Relaxed structures: F-43m ZnS(110) on Pmc21 AlGaN2(100) [wurtzite (11-20)]

4 cells of ZnS(110) on 3 of AlGaN2(100), with [001] along [010]; the film is strained by +1.2% and +0.5% in the plane and −0.6% along its normal. The learned potential PET-MAD placed the film on the substrate, for up to three pairs of terminations. DFT then relaxed up to 6 Å on each side of the interface, with the rest of the substrate held and the rest of the film rigid, and the same atoms of each slab alone.

The interface (36 Al, 36 Ga, 72 N, 40 S and 40 Zn atoms), relaxed in r2SCAN+rVV10:
224
Lattice="0 5.4351 0 -15.2632 0 0 0 0 50.4" pbc="T T F"
N -14.648 0.947 7.152
N -9.56 0.947 7.152
N -4.472 0.947 7.152
N -12.105 4.485 7.152
N -7.017 4.485 7.152
N -1.93 4.485 7.152
Ga -12.839 0.736 7.331
Ga -7.752 0.736 7.331
Ga -2.664 0.736 7.331
Ga -10.296 4.695 7.331
Ga -5.208 4.695 7.331
Ga -0.12 4.695 7.331
Al -15.259 1.836 8.659
N -12.06 1.845 8.684
Al -10.171 1.836 8.659
N -6.972 1.845 8.684
Al -5.084 1.836 8.659
N -1.884 1.845 8.684
N -14.607 3.588 8.685
Al -12.718 3.597 8.658
N -9.519 3.588 8.685
Al -7.631 3.597 8.658
N -4.431 3.588 8.685
Al -2.543 3.597 8.658
Ga -12.723 0.906 10.285
Ga -7.635 0.906 10.285
Ga -2.547 0.906 10.285
N -14.685 0.953 10.261
N -9.597 0.953 10.261
N -4.509 0.953 10.261
N -12.142 4.481 10.261
Ga -10.18 4.528 10.285
N -7.054 4.481 10.261
Ga -5.092 4.528 10.285
N -1.966 4.481 10.261
Ga -0.004 4.528 10.285
N -12.069 1.85 11.834
Al -10.177 1.818 11.836
N -6.981 1.85 11.834
Al -5.09 1.818 11.836
N -1.894 1.85 11.834
Al -0.002 1.818 11.836
N -14.614 3.585 11.835
Al -12.722 3.617 11.836
N -9.526 3.585 11.835
Al -7.634 3.617 11.836
N -4.438 3.585 11.835
Al -2.546 3.617 11.836
N -14.683 0.944 13.404
Ga -12.722 0.915 13.404
N -9.595 0.944 13.404
Ga -7.634 0.915 13.404
N -4.507 0.944 13.404
Ga -2.546 0.915 13.404
N -12.139 4.491 13.404
Ga -10.178 4.52 13.404
N -7.051 4.491 13.404
Ga -5.09 4.52 13.404
N -1.963 4.491 13.404
Ga -0.002 4.52 13.404
Al -10.176 1.816 14.974
Al -5.088 1.816 14.974
Al 0 1.816 14.974
N -12.064 1.854 14.974
N -6.976 1.854 14.974
N -1.889 1.854 14.974
N -14.608 3.581 14.974
Al -12.72 3.619 14.974
N -9.52 3.581 14.974
Al -7.632 3.619 14.974
N -4.433 3.581 14.974
Al -2.544 3.619 14.974
N -14.683 0.944 16.545
Ga -12.722 0.915 16.545
N -9.595 0.944 16.545
Ga -7.634 0.915 16.545
N -4.507 0.944 16.545
Ga -2.546 0.915 16.545
N -12.139 4.491 16.545
Ga -10.178 4.52 16.545
N -7.051 4.491 16.545
Ga -5.09 4.52 16.545
N -1.963 4.491 16.545
Ga -0.002 4.52 16.545
Al -10.176 1.816 18.116
Al -5.088 1.816 18.116
Al 0 1.816 18.116
N -12.064 1.854 18.116
N -6.976 1.854 18.116
N -1.889 1.854 18.116
N -14.608 3.581 18.116
Al -12.72 3.619 18.116
N -9.52 3.581 18.116
Al -7.632 3.619 18.116
N -4.433 3.581 18.116
Al -2.544 3.619 18.116
N -14.683 0.94 19.695
Ga -12.726 0.919 19.683
N -9.587 0.931 19.668
Ga -7.628 0.922 19.689
N -4.502 0.941 19.687
Ga -2.545 0.919 19.679
Ga -15.258 4.515 19.705
N -12.142 4.501 19.671
Ga -10.183 4.518 19.677
N -7.04 4.504 19.675
Ga -5.085 4.52 19.693
N -1.955 4.501 19.677
Al -10.18 1.811 21.212
N -12.072 1.863 21.232
N -6.976 1.872 21.239
N -1.891 1.854 21.233
Al -12.725 3.629 21.235
N -9.52 3.576 21.239
Al -7.628 3.637 21.237
Al -2.526 3.624 21.228
Al -5.093 1.817 21.254
Al -0.003 1.804 21.274
N -14.622 3.583 21.306
N -4.422 3.586 21.287
N -9.556 0.904 22.774
N -4.493 0.923 22.822
Ga -2.539 0.934 22.836
Ga -10.18 4.522 22.806
N -1.955 4.532 22.824
N -12.124 4.56 22.761
N -7.055 4.563 22.794
N -14.687 0.92 22.866
Ga -12.732 0.958 22.858
Ga -7.598 0.983 22.882
Ga -15.244 4.503 22.936
Ga -5.126 4.525 22.853
Al -10.273 1.895 24.121
Al -2.705 3.482 24.127
Al -12.656 3.601 24.245
Al -5.12 1.835 24.326
N -12.02 1.939 24.303
N -1.878 1.947 24.292
Al -0.08 1.871 24.347
N -6.899 1.992 24.33
N -9.507 3.506 24.317
Al -7.683 3.609 24.268
N -14.496 3.517 24.478
N -4.489 3.578 24.481
Zn -9.805 4.023 26.22
Zn -5.511 4.172 26.164
S -11.864 5.026 26.204
S -7.731 5.134 26.204
S -0.2 0.475 26.337
S -4.143 0.592 26.252
Zn -14.096 4.106 26.366
Zn -2.204 4.982 26.69
Zn -11.785 1.255 27.871
Zn -7.794 1.319 27.91
S -9.805 2.537 28
S -6.005 2.876 28.07
S -2.192 3.089 28.055
S -13.61 2.779 28.162
Zn -4.093 1.702 28.257
Zn -0.317 1.683 28.293
Zn -9.807 4.067 29.843
S -11.678 0.08 29.933
S -7.935 0.089 29.933
S -4.1 0.146 29.97
S -0.267 0.121 29.994
Zn -13.565 4.218 29.983
Zn -6.048 4.217 29.963
Zn -2.191 4.275 30.058
Zn -11.718 1.476 31.845
Zn -7.903 1.476 31.845
Zn -4.087 1.476 31.845
Zn -0.271 1.476 31.845
S -13.626 2.825 31.845
S -9.811 2.825 31.845
S -5.995 2.825 31.845
S -2.179 2.825 31.845
S -11.719 0.107 33.732
S -7.903 0.107 33.732
S -4.087 0.107 33.732
S -0.271 0.107 33.732
Zn -13.626 4.193 33.732
Zn -9.81 4.193 33.732
Zn -5.995 4.193 33.732
Zn -2.179 4.193 33.732
Zn -11.718 1.476 35.62
Zn -7.903 1.476 35.62
Zn -4.087 1.476 35.62
Zn -0.271 1.476 35.62
S -13.626 2.825 35.62
S -9.811 2.825 35.62
S -5.995 2.825 35.62
S -2.179 2.825 35.62
S -11.719 0.107 37.508
S -7.903 0.107 37.508
S -4.087 0.107 37.508
S -0.271 0.107 37.508
Zn -13.626 4.193 37.508
Zn -9.81 4.193 37.508
Zn -5.995 4.193 37.508
Zn -2.179 4.193 37.508
Zn -11.717 1.485 39.366
Zn -7.901 1.485 39.366
Zn -4.085 1.485 39.366
Zn -0.27 1.485 39.366
S -13.625 2.842 39.412
S -9.809 2.842 39.412
S -5.993 2.842 39.412
S -2.177 2.842 39.412
S -11.717 0.108 41.264
S -7.901 0.108 41.264
S -4.086 0.108 41.264
S -0.27 0.108 41.264
Zn -13.624 4.192 41.357
Zn -9.809 4.192 41.357
Zn -5.993 4.192 41.357
Zn -2.177 4.192 41.357
Zn -11.72 1.858 42.716
Zn -7.905 1.858 42.716
Zn -4.089 1.858 42.716
Zn -0.273 1.858 42.716
S -13.628 2.909 43.275
S -9.812 2.909 43.275
S -5.996 2.909 43.275
S -2.18 2.909 43.275

The strained slab of F-43m ZnS(110) alone (40 S and 40 Zn atoms), relaxed in r2SCAN+rVV10:
80
Lattice="0 5.4351 0 -15.2632 0 0 0 0 30.24" pbc="T T F"
S -11.721 0.193 6.521
S -7.905 0.193 6.52
S -4.09 0.194 6.521
S -0.274 0.192 6.522
Zn -13.63 4.579 7.08
Zn -9.814 4.58 7.079
Zn -5.998 4.58 7.079
Zn -2.184 4.579 7.08
Zn -11.719 1.477 8.439
Zn -7.903 1.477 8.439
Zn -4.087 1.477 8.439
Zn -0.272 1.476 8.44
S -13.628 2.827 8.535
S -9.812 2.828 8.535
S -5.996 2.828 8.535
S -2.179 2.828 8.535
S -11.72 0.127 10.386
S -7.904 0.127 10.386
S -4.088 0.127 10.386
S -0.273 0.127 10.386
Zn -13.628 4.206 10.43
Zn -9.812 4.206 10.43
Zn -5.996 4.206 10.43
Zn -2.18 4.206 10.43
Zn -11.72 1.475 12.29
Zn -7.905 1.475 12.29
Zn -4.089 1.475 12.29
Zn -0.273 1.475 12.29
S -13.628 2.824 12.29
S -9.813 2.824 12.29
S -5.997 2.824 12.29
S -2.181 2.824 12.29
S -11.72 0.106 14.177
S -7.905 0.106 14.177
S -4.089 0.106 14.177
S -0.273 0.106 14.177
Zn -13.628 4.192 14.177
Zn -9.812 4.192 14.177
Zn -5.997 4.192 14.177
Zn -2.181 4.192 14.177
Zn -11.72 1.475 16.065
Zn -7.905 1.475 16.065
Zn -4.089 1.475 16.065
Zn -0.273 1.475 16.065
S -13.628 2.824 16.065
S -9.813 2.824 16.065
S -5.997 2.824 16.065
S -2.181 2.824 16.065
S -11.72 0.106 17.952
S -7.905 0.106 17.952
S -4.089 0.106 17.952
S -0.273 0.106 17.952
Zn -13.628 4.192 17.952
Zn -9.812 4.192 17.952
Zn -5.997 4.192 17.952
Zn -2.181 4.192 17.952
Zn -11.719 1.484 19.811
Zn -7.903 1.484 19.811
Zn -4.088 1.484 19.811
Zn -0.272 1.484 19.811
S -13.627 2.841 19.857
S -9.811 2.841 19.857
S -5.995 2.841 19.857
S -2.179 2.841 19.857
S -11.719 0.107 21.709
S -7.903 0.107 21.709
S -4.088 0.107 21.709
S -0.272 0.107 21.709
Zn -13.627 4.191 21.802
Zn -9.811 4.191 21.802
Zn -5.995 4.191 21.802
Zn -2.179 4.191 21.802
Zn -11.723 1.857 23.161
Zn -7.907 1.857 23.161
Zn -4.091 1.857 23.161
Zn -0.275 1.857 23.161
S -13.63 2.908 23.72
S -9.814 2.908 23.72
S -5.998 2.908 23.72
S -2.182 2.908 23.72
